Relaxed structures from a DFT study of F at the asymmetric 60° grain boundary (-9 3 4)/(-5 -1 20) in C11b MoSi2

They can include metastable forms and reference structures, such as a clean host or a free molecule. Learned potentials proposed many of the starting structures, and made any amorphous part.

The guest in the perfect crystal (FMo48Si96), relaxed in r2SCAN:
145
Lattice="12.8071 0 0 -4.8027 12.6725 0 -6.4036 -4.8537 11.8517" pbc="T T T"
Mo 6.416 0 0.008
Mo 9.59 0.001 0.008
Mo 4.828 4.245 0.003
Mo 8.002 4.225 0.004
Mo 11.177 4.246 0.002
Mo 0.005 8.436 0.007
Mo 3.201 8.441 0.007
Mo 6.395 8.438 0.008
Mo 9.601 8.449 0
Mo -1.444 12.615 0.005
Mo 7.843 12.615 0.002
Si 6.414 2.425 0.997
Si 9.592 2.426 0.997
Si 1.599 6.647 0.998
Si 4.808 6.648 1.001
Si -1.612 6.656 0.995
Si 8.004 6.655 0.995
Si 0.011 10.843 1.009
Si 6.389 10.844 1.009
Si -3.204 10.92 0.96
Si 3.201 10.865 1.005
Si -0.12 2.465 1.052
Si 3.317 2.463 1.053
Si 4.836 0.571 1.989
Si 8.003 0.579 1.974
Si 11.169 0.572 1.989
Si 0 4.814 1.969
Si 3.196 4.812 1.97
Si 6.418 4.814 1.983
Si 9.587 4.815 1.982
Si -1.605 9.031 1.971
Si 1.605 9.023 1.976
Si 4.795 9.024 1.977
Si 8.003 9.033 1.971
Si 1.6 0.52 2.191
Mo 1.598 2.972 2.946
Mo -1.62 3.016 2.983
Mo 4.818 3.015 2.984
Mo 8.003 3.008 2.976
Mo -3.206 7.234 2.967
Mo -0.002 7.226 2.967
Mo 3.2 7.222 2.97
Mo 6.403 7.232 2.971
Mo -4.813 11.442 2.988
Mo -1.594 11.442 2.989
Mo 1.606 11.446 2.977
Mo 4.794 11.448 2.978
Si -3.214 1.207 3.968
Si -0.039 1.207 3.987
Si 3.237 1.207 3.987
Si 6.412 1.207 3.968
Si -4.803 5.435 3.963
Si -1.608 5.433 3.959
Si 1.598 5.422 3.955
Si 4.806 5.431 3.962
Si -6.412 9.647 3.963
Si 0.004 9.645 3.962
Si 3.2 9.648 3.965
Si -3.204 9.65 3.956
Si -1.607 -0.638 4.942
Si 1.599 -0.641 4.948
Si 4.805 -0.639 4.941
Si 8.002 -0.635 4.942
Si -3.214 3.595 4.949
Si -0.002 3.592 4.935
Si 3.199 3.591 4.936
Si 6.412 3.594 4.949
Si -4.8 7.815 4.933
Si -1.607 7.813 4.93
Si 1.598 7.807 4.934
Si 4.801 7.81 4.935
Mo -4.804 1.791 5.936
Mo -1.606 1.794 5.934
Mo 1.599 1.792 5.927
Mo 4.804 1.794 5.933
Mo -6.403 6.016 5.93
Mo -3.204 6.017 5.929
Mo -0.003 6.013 5.922
Mo 3.198 6.012 5.924
Mo -8.005 10.238 5.935
Mo -4.803 10.24 5.928
Mo -1.604 10.239 5.927
Mo 1.597 10.237 5.934
Si -3.197 0.002 6.921
Si 0.001 -0.003 6.922
Si 3.197 -0.004 6.923
Si 6.395 0.002 6.92
Si -4.803 4.219 6.927
Si -1.605 4.219 6.921
Si 1.598 4.216 6.921
Si 4.803 4.215 6.925
Si -6.386 8.439 6.904
Si -3.203 8.442 6.92
Si -0.021 8.438 6.902
Si 3.2 8.429 6.913
Si 8.002 -1.826 7.845
Si -1.583 -1.847 7.882
Si 1.599 -1.845 7.893
Si 4.78 -1.847 7.881
Si -6.401 2.382 7.904
Si -3.207 2.382 7.904
Si 0.004 2.389 7.892
Si 3.191 2.386 7.892
Si -4.799 6.602 7.898
Si -1.609 6.6 7.895
Si 1.584 6.591 7.886
Si 4.815 6.59 7.888
Mo -4.804 0.576 8.891
Mo -1.589 0.596 8.883
Mo 1.599 0.585 8.887
Mo 4.785 0.596 8.884
Mo -6.397 4.799 8.887
Mo -3.204 4.803 8.893
Mo -0.01 4.802 8.883
Mo 3.199 4.801 8.885
Mo -7.981 9.019 8.875
Mo -4.801 9.031 8.885
Mo -1.606 9.03 8.885
Mo 1.572 9.019 8.874
Si 3.199 7.16 9.824
Si 0.017 -1.215 9.884
Si 3.182 -1.214 9.884
Si -3.068 -1.148 9.87
Si 6.267 -1.147 9.87
Si -8.005 3.012 9.888
Si -4.803 3.007 9.886
Si -1.6 3.01 9.885
Si 1.593 3.012 9.886
Si -6.373 7.212 9.882
Si -3.203 7.232 9.887
Si -0.034 7.212 9.88
Si -4.805 -2.639 10.396
Si -1.595 -3.053 10.863
Si 1.599 -3.059 10.863
Si 4.793 -3.051 10.862
Si -6.404 1.183 10.867
Si -3.205 1.182 10.867
Si 0.009 1.177 10.862
Si 3.187 1.182 10.863
Si -7.99 5.39 10.87
Si -4.793 5.382 10.863
Si -1.614 5.383 10.863
Si 1.581 5.391 10.869
F -4.806 -3.771 11.661
Mo -4.805 -0.617 11.832

The guest in the perfect crystal (FMo48Si96), relaxed in r2SCAN:
145
Lattice="12.8071 0 0 -4.8027 12.6725 0 -6.4036 -4.8537 11.8517" pbc="T T T"
Mo 0.038 0.036 0.046
Mo 9.583 0.037 0.046
Mo 1.612 4.23 0.008
Mo 4.809 4.219 0
Mo 8.008 4.231 0.005
Mo -1.59 4.266 0.023
Mo -3.177 8.428 0.01
Mo 0.011 8.447 0.005
Mo 3.191 8.423 0.01
Mo -1.593 12.669 0.002
Mo 1.609 12.668 0.001
Si 0.035 2.442 1.031
Si 3.217 2.424 0.997
Si 6.405 2.424 0.994
Si 9.587 2.444 1.029
Si 1.6 6.639 1.008
Si 4.804 6.642 0.987
Si 8.015 6.647 0.989
Si -1.58 6.656 1.015
Si -3.163 10.874 1.024
Si 0.009 10.869 0.995
Si 3.179 10.875 1.025
Si 6.41 10.889 0.952
Si -1.594 0.59 2
Si 1.629 0.588 1.991
Si 4.812 0.58 1.967
Si 7.992 0.59 1.99
Si -3.201 4.817 1.981
Si 0.015 4.812 1.988
Si 3.214 4.806 1.972
Si 6.407 4.807 1.964
Si -1.586 9.026 1.979
Si 1.604 9.024 1.978
Si 4.811 9.03 1.967
Si 8.008 9.032 1.967
Mo 6.409 7.238 2.947
Mo -1.594 3.017 2.97
Mo 1.617 3.009 2.969
Mo 4.813 3.004 2.962
Mo 8.002 3.011 2.966
Mo -3.196 7.233 2.966
Mo 0.011 7.229 2.982
Mo 3.211 7.23 2.963
Mo -4.793 11.454 2.955
Mo -1.585 11.451 2.967
Mo 1.604 11.453 2.969
Mo 4.806 11.456 2.957
Si 4.823 5.431 3.941
Si 7.996 5.435 3.943
Si -6.397 9.66 3.946
Si -3.203 1.205 3.955
Si 0.011 1.201 3.957
Si 3.221 1.202 3.957
Si 6.405 1.208 3.96
Si -1.599 5.43 3.962
Si 1.619 5.428 3.961
Si -3.194 9.655 3.955
Si 0.01 9.655 3.966
Si 3.21 9.655 3.955
Si -1.596 -0.636 4.92
Si 1.611 -0.641 4.927
Si 4.812 -0.636 4.939
Si 8.01 -0.635 4.931
Si -3.201 3.586 4.929
Si 0.01 3.578 4.928
Si 3.217 3.584 4.931
Si 6.408 3.59 4.935
Si -4.803 7.815 4.922
Si -1.591 7.816 4.936
Si 1.609 7.816 4.937
Si 4.815 7.814 4.922
Mo -4.798 1.792 5.924
Mo -1.609 1.771 5.897
Mo 1.625 1.769 5.9
Mo 4.814 1.792 5.927
Mo -6.397 6.017 5.921
Mo -3.214 6.009 5.904
Mo 0.009 6.013 5.946
Mo 3.229 6.008 5.906
Mo -7.995 10.239 5.917
Mo -4.801 10.237 5.916
Mo -1.592 10.236 5.928
Mo 1.611 10.24 5.93
Si -3.19 -0.01 6.909
Si 0.001 -0.019 6.905
Si 3.209 -0.009 6.913
Si 6.415 -0.001 6.917
Si -4.797 4.216 6.911
Si -1.586 4.172 6.905
Si 1.603 4.17 6.908
Si 4.812 4.216 6.913
Si -6.397 8.441 6.915
Si -3.224 8.465 6.899
Si 3.239 8.465 6.9
Si 0.009 8.428 6.96
Si -1.722 6.627 7.767
Si 1.735 6.624 7.77
Si -1.596 -1.856 7.893
Si -4.777 -1.825 7.885
Si 1.592 -1.832 7.883
Si 4.813 -1.818 7.88
Si 0.004 2.299 7.857
Si -6.394 2.381 7.894
Si -3.195 2.366 7.885
Si 3.211 2.367 7.888
Si -7.993 6.601 7.898
Si -4.799 6.601 7.897
Mo 0.008 4.542 8.774
Mo 3.182 -3.587 8.884
Mo 6.441 -3.586 8.885
Mo -1.609 0.547 8.886
Mo -4.791 0.587 8.886
Mo 1.617 0.555 8.887
Mo 4.814 0.592 8.891
Mo -6.395 4.807 8.889
Mo -3.178 4.807 8.889
Mo 3.195 4.808 8.89
Mo -7.999 9.026 8.888
Mo -4.795 9.024 8.887
F -0.006 6.358 9.542
Si -6.37 -1.179 9.875
Si -3.192 -1.222 9.882
Si 0.001 -1.223 9.877
Si 3.189 -1.186 9.872
Si -7.994 3.005 9.885
Si -4.793 3.003 9.884
Si -1.587 2.967 9.854
Si 1.599 2.97 9.854
Si -6.396 7.233 9.883
Si -3.152 7.231 9.881
Si 3.169 7.231 9.883
Si 0.011 7.814 10.12
Si -1.594 -3.062 10.858
Si -4.768 -3.04 10.868
Si 1.581 -3.041 10.866
Si -6.389 1.181 10.86
Si -3.194 1.159 10.856
Si 0.003 1.153 10.851
Si 3.207 1.173 10.857
Si -7.992 5.393 10.856
Si -4.798 5.392 10.855
Si 4.811 -2.814 10.964
Si -1.727 5.319 10.97
Si 1.738 5.32 10.968
Mo 0.006 3.604 11.831

The guest in the perfect crystal (FMo48Si96), relaxed in r2SCAN:
145
Lattice="12.8071 0 0 -4.8027 12.6725 0 -6.4036 -4.8537 11.8517" pbc="T T T"
Mo 3.362 0.041 0.049
Mo 6.418 -0.002 0.009
Mo 9.592 -0.001 0.009
Mo 12.648 0.044 0.046
Mo -1.611 4.241 0.009
Mo 1.602 4.232 0.014
Mo 4.811 4.233 0.012
Mo 8.006 4.234 0.009
Mo 0.016 8.434 0.015
Mo 3.203 8.445 0.016
Mo 6.388 8.434 0.015
Mo -3.202 8.492 0.019
Si -0.018 2.425 1.01
Si 3.22 2.422 1.011
Si 6.417 2.434 1.01
Si 9.594 2.435 1.008
Si 1.611 6.644 1.014
Si 4.796 6.642 1.012
Si -1.603 6.653 1.003
Si 8.006 6.652 1.003
Si 0.036 10.873 1.022
Si 3.203 10.878 1.005
Si 6.369 10.873 1.021
Si -3.199 10.769 1.201
Si 1.601 0.579 1.919
Si -1.614 0.599 2.006
Si 4.817 0.599 2.007
Si 8.005 0.587 1.988
Si -0.005 4.809 1.982
Si 3.208 4.805 1.985
Si 6.405 4.812 1.982
Si 9.604 4.814 1.979
Si -1.564 9.018 2
Si 1.612 9.031 1.987
Si 4.793 9.031 1.986
Si 7.968 9.019 1.999
Mo -0.009 -1.216 2.997
Mo 3.211 -1.216 2.999
Mo 6.411 -1.213 2.985
Mo 9.599 -1.213 2.985
Mo -1.61 3.018 2.98
Mo 1.601 3.015 2.972
Mo 4.812 3.017 2.984
Mo 8.006 3.014 2.976
Mo -3.202 7.241 2.973
Mo 0.004 7.234 2.977
Mo 3.202 7.234 2.981
Mo 6.402 7.235 2.976
Si -3.207 1.216 3.97
Si 0.001 1.215 3.961
Si 3.201 1.215 3.962
Si 6.411 1.216 3.972
Si -4.793 5.437 3.956
Si -1.611 5.437 3.955
Si 1.604 5.429 3.966
Si 4.802 5.434 3.968
Si -6.407 9.664 3.974
Si -3.201 9.662 3.98
Si 0.005 9.664 3.974
Si 3.202 9.66 3.972
Si 1.6 -0.618 4.944
Si -3.202 3.598 4.941
Si -0.004 3.596 4.932
Si 3.201 3.597 4.934
Si 6.409 3.597 4.942
Si -4.799 7.823 4.941
Si -1.604 7.823 4.941
Si 1.594 7.819 4.936
Si 4.81 7.819 4.936
Si -1.608 -0.621 4.95
Si 4.811 -0.62 4.951
Si 8.005 -0.625 4.951
Mo -3.2 -2.426 5.942
Mo 0.001 -2.42 5.936
Mo 3.201 -2.419 5.937
Mo 6.402 -2.425 5.942
Mo -4.8 1.799 5.939
Mo -1.603 1.799 5.934
Mo 1.6 1.802 5.931
Mo 4.805 1.801 5.935
Mo -6.388 6.019 5.919
Mo -3.201 6.025 5.929
Mo -0.015 6.02 5.918
Mo 3.202 6.027 5.937
Si -3.201 0.005 6.931
Si 0.004 0.008 6.926
Si 3.198 0.009 6.926
Si 6.404 0.007 6.932
Si -4.789 4.219 6.92
Si -1.612 4.218 6.918
Si 1.601 4.21 6.916
Si 4.802 4.21 6.918
Si -6.383 8.464 6.918
Si -3.201 8.456 6.924
Si -0.02 8.464 6.917
Si 3.202 8.474 6.877
Si -7.87 6.57 7.844
Si 1.466 6.571 7.843
Si -4.803 -1.823 7.909
Si -1.581 -1.822 7.894
Si 1.601 -1.833 7.904
Si 4.784 -1.82 7.895
Si -6.397 2.383 7.903
Si -3.201 2.383 7.903
Si -0.007 2.383 7.899
Si 3.2 2.385 7.898
Si -4.784 6.61 7.901
Si -1.618 6.61 7.9
Mo -3.176 -3.618 8.893
Mo 0.004 -3.632 8.892
Mo 3.199 -3.63 8.892
Mo 6.377 -3.617 8.892
Mo -4.8 0.587 8.899
Mo -1.601 0.587 8.897
Mo 1.6 0.594 8.897
Mo 4.802 0.594 8.898
Mo -6.376 4.795 8.879
Mo -3.201 4.808 8.895
Mo -0.027 4.795 8.878
Mo 3.201 4.817 8.867
Si 3.201 7.264 9.265
Si -6.418 -1.194 9.894
Si -3.187 -1.197 9.895
Si 0.007 -1.207 9.892
Si 3.196 -1.204 9.892
Si -8.009 3.011 9.883
Si -4.786 3.002 9.894
Si -1.615 3.001 9.893
Si 1.605 3.01 9.882
Si -6.396 7.232 9.888
Si -3.201 7.238 9.893
Si -0.007 7.233 9.887
Si 1.601 -3.052 10.867
Si -4.804 -2.961 10.876
Si -1.568 -3.037 10.879
Si 4.77 -3.034 10.878
Si -6.401 1.172 10.874
Si -3.2 1.168 10.876
Si -0.002 1.172 10.868
Si 3.2 1.184 10.871
Si -7.887 5.328 10.879
Si 1.483 5.327 10.877
Si -4.79 5.394 10.866
Si -1.612 5.395 10.866
F -9.606 7.183 10.961
